Relaxed crystal structures

Ni7CrTa16O48 (C2/m), relaxed in r2SCAN+U:
{"group": "C2/m", "cell": {"a": 9.463, "b": 18.237, "c": 10.573, "beta": 116.49}, "sites": [["Ni", "2a", 0, 0, 0], ["Ni", "4i", 0.2505, 0, 0.5], ["Ni", "8j", 0.1251, 0.2497, 0.7503], ["Cr", "2b", 0, 0.5, 0], ["Ta", "4g", 0, 0.1652, 0], ["Ta", "4g", 0, 0.3334, 0], ["Ta", "8j", 0.1233, 0.0837, 0.749], ["Ta", "8j", 0.125, 0.4156, 0.7491], ["Ta", "8j", 0.249, 0.1659, 0.5008], ["O", "4i", 0.0218, 0, 0.3477], ["O", "4i", 0.2328, 0, 0.1546], ["O", "4i", 0.2641, 0, 0.843], ["O", "4i", 0.4825, 0, 0.6556], ["O", "8j", 0.028, 0.1631, 0.352], ["O", "8j", 0.0277, 0.3374, 0.3499], ["O", "8j", 0.0471, 0.2497, 0.9046], ["O", "8j", 0.0496, 0.0871, 0.8979], ["O", "8j", 0.0498, 0.4141, 0.9001], ["O", "8j", 0.1981, 0.4124, 0.6012], ["O", "8j", 0.1991, 0.0871, 0.6014], ["O", "8j", 0.202, 0.2502, 0.5948], ["O", "8j", 0.2234, 0.1625, 0.1474], ["O", "8j", 0.2231, 0.3374, 0.1484]]}

AgNi7Ta16O48 (P-1), relaxed in r2SCAN+U:
{"group": "P-1", "cell": {"a": 9.486, "b": 10.301, "c": 10.597, "alpha": 78.08, "beta": 63.54, "gamma": 62.76}, "sites": [["Ag", "1a", 0, 0, 0], ["Ni", "1d", 0.5, 0, 0], ["Ni", "2i", 0.1253, 0.5, 0.7509], ["Ni", "2i", 0.2479, 0.9997, 0.502], ["Ni", "2i", 0.3735, 0.5002, 0.2503], ["Ta", "2i", 0.0405, 0.1702, 0.2525], ["Ta", "2i", 0.0818, 0.332, 0.5035], ["Ta", "2i", 0.1705, 0.6634, 0.9982], ["Ta", "2i", 0.2134, 0.8291, 0.2511], ["Ta", "2i", 0.2936, 0.169, 0.7494], ["Ta", "2i", 0.3339, 0.3292, 0.0029], ["Ta", "2i", 0.4172, 0.6677, 0.5022], ["Ta", "2i", 0.4658, 0.8312, 0.7452], ["O", "2i", 0.0086, 0.1758, 0.6019], ["O", "2i", 0.0131, 0.3261, 0.3517], ["O", "2i", 0.063, 0.1843, 0.8964], ["O", "2i", 0.0783, 0.9998, 0.1601], ["O", "2i", 0.0869, 0.6757, 0.8515], ["O", "2i", 0.1085, 0.4965, 0.0932], ["O", "2i", 0.1413, 0.5005, 0.405], ["O", "2i", 0.1638, 0.3258, 0.6477], ["O", "2i", 0.1716, 0.9998, 0.347], ["O", "2i", 0.1872, 0.8233, 0.6016], ["O", "2i", 0.2354, 0.6757, 0.1494], ["O", "2i", 0.2605, 0.1717, 0.1017], ["O", "2i", 0.2652, 0.3241, 0.8507], ["O", "2i", 0.2681, 0.7987, 0.8875], ["O", "2i", 0.3105, 0.174, 0.402], ["O", "2i", 0.3269, 0.9992, 0.6565], ["O", "2i", 0.3396, 0.674, 0.3517], ["O", "2i", 0.3583, 0.501, 0.5969], ["O", "2i", 0.3955, 0.4948, 0.906], ["O", "2i", 0.4007, 0.3264, 0.1544], ["O", "2i", 0.4221, 0.999, 0.845], ["O", "2i", 0.4351, 0.8262, 0.1004], ["O", "2i", 0.4883, 0.8265, 0.3982], ["O", "2i", 0.4988, 0.6719, 0.6408]]}

PbNi7Ta16O48 (P-1), relaxed in r2SCAN+U:
{"group": "P-1", "cell": {"a": 9.517, "b": 10.371, "c": 10.617, "alpha": 78.29, "beta": 63.8, "gamma": 62.79}, "sites": [["Pb", "1a", 0, 0, 0], ["Ni", "1d", 0.5, 0, 0], ["Ni", "2i", 0.1239, 0.5006, 0.7504], ["Ni", "2i", 0.2456, 1, 0.5061], ["Ni", "2i", 0.3761, 0.4979, 0.2507], ["Ta", "2i", 0.0374, 0.1681, 0.2573], ["Ta", "2i", 0.0756, 0.3334, 0.5064], ["Ta", "2i", 0.1897, 0.6541, 0.9888], ["Ta", "2i", 0.2209, 0.8271, 0.2493], ["Ta", "2i", 0.2832, 0.18, 0.7516], ["Ta", "2i", 0.3312, 0.3247, 0.0054], ["Ta", "2i", 0.415, 0.6671, 0.5034], ["Ta", "2i", 0.4802, 0.8375, 0.7339], ["O", "2i", 0.0165, 0.0005, 0.6625], ["O", "2i", 0.0458, 0.4986, 0.5963], ["O", "2i", 0.0502, 0.7933, 0.8903], ["O", "2i", 0.0616, 0.3251, 0.8515], ["O", "2i", 0.1096, 0.1741, 0.402], ["O", "2i", 0.1181, 0.3233, 0.154], ["O", "2i", 0.1407, 0.6722, 0.3562], ["O", "2i", 0.1563, 0.7931, 0.1094], ["O", "2i", 0.1891, 0.6726, 0.6426], ["O", "2i", 0.2059, 0.4892, 0.9063], ["O", "2i", 0.2112, 0.1786, 0.601], ["O", "2i", 0.2561, 0.0017, 0.8252], ["O", "2i", 0.2626, 1, 0.1534], ["O", "2i", 0.2842, 0.826, 0.4022], ["O", "2i", 0.3031, 0.3276, 0.354], ["O", "2i", 0.307, 0.4893, 0.093], ["O", "2i", 0.3651, 0.1704, 0.8983], ["O", "2i", 0.3679, 0.3268, 0.647], ["O", "2i", 0.3905, 0.6751, 0.848], ["O", "2i", 0.3908, 0.8214, 0.602], ["O", "2i", 0.4447, 0.6764, 0.1518], ["O", "2i", 0.4553, 0.4989, 0.4041], ["O", "2i", 0.4649, 0.1706, 0.1034], ["O", "2i", 0.4689, 0.0006, 0.3556]]}

Ni7FeTa16O48 (C2/m), relaxed in r2SCAN+U:
{"group": "C2/m", "cell": {"a": 9.47, "b": 18.249, "c": 10.583, "beta": 116.52}, "sites": [["Ni", "2a", 0, 0, 0], ["Ni", "4i", 0.251, 0, 0.501], ["Ni", "8j", 0.1248, 0.25, 0.7502], ["Fe", "2b", 0, 0.5, 0], ["Ta", "4g", 0, 0.1661, 0], ["Ta", "4g", 0, 0.3343, 0], ["Ta", "8j", 0.1224, 0.0844, 0.7486], ["Ta", "8j", 0.1266, 0.4154, 0.7499], ["Ta", "8j", 0.2488, 0.3342, 0.4981], ["O", "4i", 0.0772, 0, 0.8447], ["O", "4i", 0.1723, 0, 0.6552], ["O", "4i", 0.3279, 0, 0.3455], ["O", "4i", 0.4225, 0, 0.1553], ["O", "8j", 0.0721, 0.1627, 0.8503], ["O", "8j", 0.0742, 0.3374, 0.8513], ["O", "8j", 0.0975, 0.4126, 0.398], ["O", "8j", 0.0992, 0.0872, 0.3993], ["O", "8j", 0.1078, 0.25, 0.4046], ["O", "8j", 0.1427, 0.2493, 0.0946], ["O", "8j", 0.1524, 0.0869, 0.1011], ["O", "8j", 0.1557, 0.4098, 0.1039], ["O", "8j", 0.1735, 0.163, 0.6471], ["O", "8j", 0.1757, 0.3373, 0.6484]]}

CuNi7Ta16O48 (P-1), relaxed in r2SCAN+U:
{"group": "P-1", "cell": {"a": 9.461, "b": 10.259, "c": 10.576, "alpha": 78.02, "beta": 63.44, "gamma": 62.73}, "sites": [["Cu", "1a", 0, 0, 0], ["Ni", "1d", 0.5, 0, 0], ["Ni", "2i", 0.1246, 0.4997, 0.7506], ["Ni", "2i", 0.25, 0.9995, 0.5001], ["Ni", "2i", 0.3745, 0.5002, 0.2505], ["Ta", "2i", 0.0394, 0.1682, 0.2507], ["Ta", "2i", 0.0805, 0.3315, 0.5019], ["Ta", "2i", 0.1683, 0.6684, 0.9983], ["Ta", "2i", 0.2116, 0.8313, 0.2488], ["Ta", "2i", 0.2885, 0.1678, 0.7519], ["Ta", "2i", 0.3317, 0.3315, 0.0026], ["Ta", "2i", 0.418, 0.6684, 0.4991], ["Ta", "2i", 0.4637, 0.8309, 0.7469], ["O", "2i", 0.0095, 0.1737, 0.6018], ["O", "2i", 0.0126, 0.3256, 0.3515], ["O", "2i", 0.0625, 0.1668, 0.9028], ["O", "2i", 0.0777, 0.9999, 0.1554], ["O", "2i", 0.0868, 0.6746, 0.8524], ["O", "2i", 0.1073, 0.4998, 0.0947], ["O", "2i", 0.143, 0.4995, 0.4059], ["O", "2i", 0.1582, 0.3243, 0.6517], ["O", "2i", 0.1727, 0.9999, 0.3453], ["O", "2i", 0.1867, 0.8247, 0.6013], ["O", "2i", 0.2355, 0.6745, 0.1496], ["O", "2i", 0.2514, 0.8154, 0.8938], ["O", "2i", 0.2604, 0.1731, 0.1022], ["O", "2i", 0.2596, 0.3239, 0.8537], ["O", "2i", 0.312, 0.1748, 0.4009], ["O", "2i", 0.3278, 0.999, 0.655], ["O", "2i", 0.3387, 0.6747, 0.3515], ["O", "2i", 0.3575, 0.5004, 0.596], ["O", "2i", 0.3927, 0.4992, 0.9047], ["O", "2i", 0.4065, 0.3267, 0.151], ["O", "2i", 0.4229, 0.9989, 0.8451], ["O", "2i", 0.4365, 0.8246, 0.1006], ["O", "2i", 0.4918, 0.6733, 0.6452], ["O", "2i", 0.4919, 0.8256, 0.3965]]}

CuNi7Ta16O48 (P-1), relaxed in HSE06:
{"group": "P-1", "cell": {"a": 9.458, "b": 10.25, "c": 10.575, "alpha": 78.03, "beta": 63.46, "gamma": 62.73}, "sites": [["Cu", "1a", 0, 0, 0], ["Ni", "1d", 0.5, 0, 0], ["Ni", "2i", 0.1247, 0.4998, 0.7505], ["Ni", "2i", 0.25, 0.9995, 0.5001], ["Ni", "2i", 0.3744, 0.5003, 0.2505], ["Ta", "2i", 0.0389, 0.1686, 0.251], ["Ta", "2i", 0.0813, 0.3313, 0.5017], ["Ta", "2i", 0.1683, 0.6676, 0.9985], ["Ta", "2i", 0.2113, 0.831, 0.249], ["Ta", "2i", 0.288, 0.1679, 0.7523], ["Ta", "2i", 0.3323, 0.3308, 0.0025], ["Ta", "2i", 0.4185, 0.6686, 0.4986], ["Ta", "2i", 0.4636, 0.8305, 0.7471], ["O", "2i", 0.0092, 0.1744, 0.6017], ["O", "2i", 0.0131, 0.325, 0.3515], ["O", "2i", 0.062, 0.1681, 0.9028], ["O", "2i", 0.0774, 0.9999, 0.1559], ["O", "2i", 0.0869, 0.675, 0.8522], ["O", "2i", 0.1081, 0.4994, 0.0939], ["O", "2i", 0.142, 0.4997, 0.4065], ["O", "2i", 0.1586, 0.3239, 0.6515], ["O", "2i", 0.1723, 0.9999, 0.3445], ["O", "2i", 0.1871, 0.8241, 0.6012], ["O", "2i", 0.2351, 0.675, 0.1496], ["O", "2i", 0.2531, 0.8134, 0.8935], ["O", "2i", 0.2599, 0.1735, 0.1021], ["O", "2i", 0.2604, 0.3234, 0.8534], ["O", "2i", 0.3118, 0.1751, 0.401], ["O", "2i", 0.3277, 0.9989, 0.6559], ["O", "2i", 0.3387, 0.6753, 0.3512], ["O", "2i", 0.3583, 0.5004, 0.5954], ["O", "2i", 0.3922, 0.4988, 0.9054], ["O", "2i", 0.406, 0.3263, 0.1514], ["O", "2i", 0.4225, 0.9989, 0.8445], ["O", "2i", 0.4364, 0.8244, 0.1005], ["O", "2i", 0.492, 0.6736, 0.6448], ["O", "2i", 0.4923, 0.8252, 0.3965]]}

Ni7SnTa16O48 (P-1), relaxed in r2SCAN+U:
{"group": "P-1", "cell": {"a": 9.496, "b": 10.359, "c": 10.601, "alpha": 78.27, "beta": 63.69, "gamma": 62.76}, "sites": [["Ni", "1a", 0, 0, 0], ["Ni", "2i", 0.1238, 0.5019, 0.7497], ["Ni", "2i", 0.2526, 0.0001, 0.496], ["Ni", "2i", 0.3761, 0.5, 0.2494], ["Sn", "1d", 0.5, 0, 0], ["Ta", "2i", 0.0255, 0.1642, 0.2615], ["Ta", "2i", 0.0846, 0.3328, 0.4969], ["Ta", "2i", 0.1674, 0.6741, 0.9964], ["Ta", "2i", 0.2139, 0.8234, 0.2492], ["Ta", "2i", 0.2824, 0.1715, 0.7501], ["Ta", "2i", 0.3159, 0.3444, 0.008], ["Ta", "2i", 0.4221, 0.667, 0.4945], ["Ta", "2i", 0.4616, 0.8317, 0.7442], ["O", "2i", 0.027, 0.9999, 0.6472], ["O", "2i", 0.035, 0.8291, 0.8973], ["O", "2i", 0.0456, 0.5007, 0.5956], ["O", "2i", 0.0571, 0.3238, 0.8493], ["O", "2i", 0.1105, 0.1774, 0.398], ["O", "2i", 0.1109, 0.3248, 0.1512], ["O", "2i", 0.1327, 0.6737, 0.3529], ["O", "2i", 0.1348, 0.8294, 0.1021], ["O", "2i", 0.1948, 0.5097, 0.9057], ["O", "2i", 0.1949, 0.6736, 0.6465], ["O", "2i", 0.2154, 0.1744, 0.5987], ["O", "2i", 0.2365, 0, 0.8467], ["O", "2i", 0.2509, 0.9986, 0.1691], ["O", "2i", 0.2879, 0.8228, 0.399], ["O", "2i", 0.2945, 0.5098, 0.0945], ["O", "2i", 0.3108, 0.327, 0.3553], ["O", "2i", 0.3489, 0.1987, 0.8938], ["O", "2i", 0.3608, 0.3271, 0.6456], ["O", "2i", 0.3827, 0.6768, 0.8478], ["O", "2i", 0.3901, 0.8256, 0.5988], ["O", "2i", 0.4388, 0.675, 0.1487], ["O", "2i", 0.4526, 0.1986, 0.1064], ["O", "2i", 0.4538, 0.5009, 0.4041], ["O", "2i", 0.4829, 0.9996, 0.339]]}

Ni7SnTa16O48 (C2/m), relaxed in r2SCAN+U:
{"group": "C2/m", "cell": {"a": 9.465, "b": 18.304, "c": 10.574, "beta": 116.49}, "sites": [["Ni", "2a", 0, 0, 0], ["Ni", "4i", 0.2499, 0, 0.5012], ["Ni", "8j", 0.1265, 0.2502, 0.7491], ["Sn", "2b", 0, 0.5, 0], ["Ta", "4g", 0, 0.1692, 0], ["Ta", "4g", 0, 0.3265, 0], ["Ta", "8j", 0.1184, 0.086, 0.7514], ["Ta", "8j", 0.1281, 0.4157, 0.7481], ["Ta", "8j", 0.2507, 0.1657, 0.5072], ["O", "4i", 0.0155, 0, 0.3441], ["O", "4i", 0.2328, 0, 0.1553], ["O", "4i", 0.2681, 0, 0.8449], ["O", "4i", 0.4837, 0, 0.6555], ["O", "8j", 0.0277, 0.1627, 0.353], ["O", "8j", 0.0268, 0.338, 0.3503], ["O", "8j", 0.0512, 0.2486, 0.8977], ["O", "8j", 0.0499, 0.0858, 0.8987], ["O", "8j", 0.0508, 0.4147, 0.9004], ["O", "8j", 0.2003, 0.4124, 0.6013], ["O", "8j", 0.1989, 0.087, 0.6018], ["O", "8j", 0.203, 0.2503, 0.5949], ["O", "8j", 0.2224, 0.1622, 0.1473], ["O", "8j", 0.2207, 0.3383, 0.1482]]}

Ni7MnTa16O48 (C2/m), relaxed in r2SCAN+U:
{"group": "C2/m", "cell": {"a": 9.471, "b": 18.28, "c": 10.588, "beta": 116.55}, "sites": [["Ni", "2a", 0, 0, 0], ["Ni", "4i", 0.2504, 0, 0.5007], ["Ni", "8j", 0.1256, 0.2498, 0.7501], ["Mn", "2b", 0, 0.5, 0], ["Ta", "4g", 0, 0.1643, 0], ["Ta", "4g", 0, 0.3319, 0], ["Ta", "8j", 0.1231, 0.0845, 0.748], ["Ta", "8j", 0.1254, 0.4155, 0.7497], ["Ta", "8j", 0.2485, 0.3341, 0.4996], ["O", "4i", 0.0195, 0, 0.3471], ["O", "4i", 0.2333, 0, 0.1546], ["O", "4i", 0.2632, 0, 0.8415], ["O", "4i", 0.4826, 0, 0.6564], ["O", "8j", 0.0263, 0.3369, 0.3529], ["O", "8j", 0.028, 0.1628, 0.3518], ["O", "8j", 0.0483, 0.2486, 0.9053], ["O", "8j", 0.0509, 0.0867, 0.8984], ["O", "8j", 0.0514, 0.4089, 0.8967], ["O", "8j", 0.199, 0.4128, 0.6009], ["O", "8j", 0.1997, 0.0877, 0.6015], ["O", "8j", 0.2032, 0.2498, 0.5954], ["O", "8j", 0.2218, 0.1626, 0.1497], ["O", "8j", 0.2231, 0.3376, 0.1487]]}

Ni7CoTa16O48 (C2/m), relaxed in r2SCAN+U:
{"group": "C2/m", "cell": {"a": 9.464, "b": 18.24, "c": 10.581, "beta": 116.56}, "sites": [["Ni", "2a", 0, 0, 0], ["Ni", "4i", 0.2504, 0, 0.5005], ["Ni", "8j", 0.1249, 0.25, 0.7501], ["Co", "2b", 0, 0.5, 0], ["Ta", "4g", 0, 0.1659, 0], ["Ta", "4g", 0, 0.3343, 0], ["Ta", "8j", 0.1239, 0.0844, 0.7494], ["Ta", "8j", 0.1258, 0.4156, 0.7498], ["Ta", "8j", 0.2494, 0.3342, 0.4991], ["O", "4i", 0.0776, 0, 0.845], ["O", "4i", 0.1726, 0, 0.6553], ["O", "4i", 0.3275, 0, 0.3455], ["O", "4i", 0.4223, 0, 0.1556], ["O", "8j", 0.0734, 0.1627, 0.851], ["O", "8j", 0.0743, 0.3374, 0.8514], ["O", "8j", 0.0983, 0.0872, 0.3989], ["O", "8j", 0.0977, 0.4127, 0.3983], ["O", "8j", 0.1076, 0.25, 0.4048], ["O", "8j", 0.1426, 0.2497, 0.0949], ["O", "8j", 0.1522, 0.0871, 0.1013], ["O", "8j", 0.1535, 0.4114, 0.1024], ["O", "8j", 0.1748, 0.1629, 0.648], ["O", "8j", 0.1758, 0.3372, 0.6484]]}
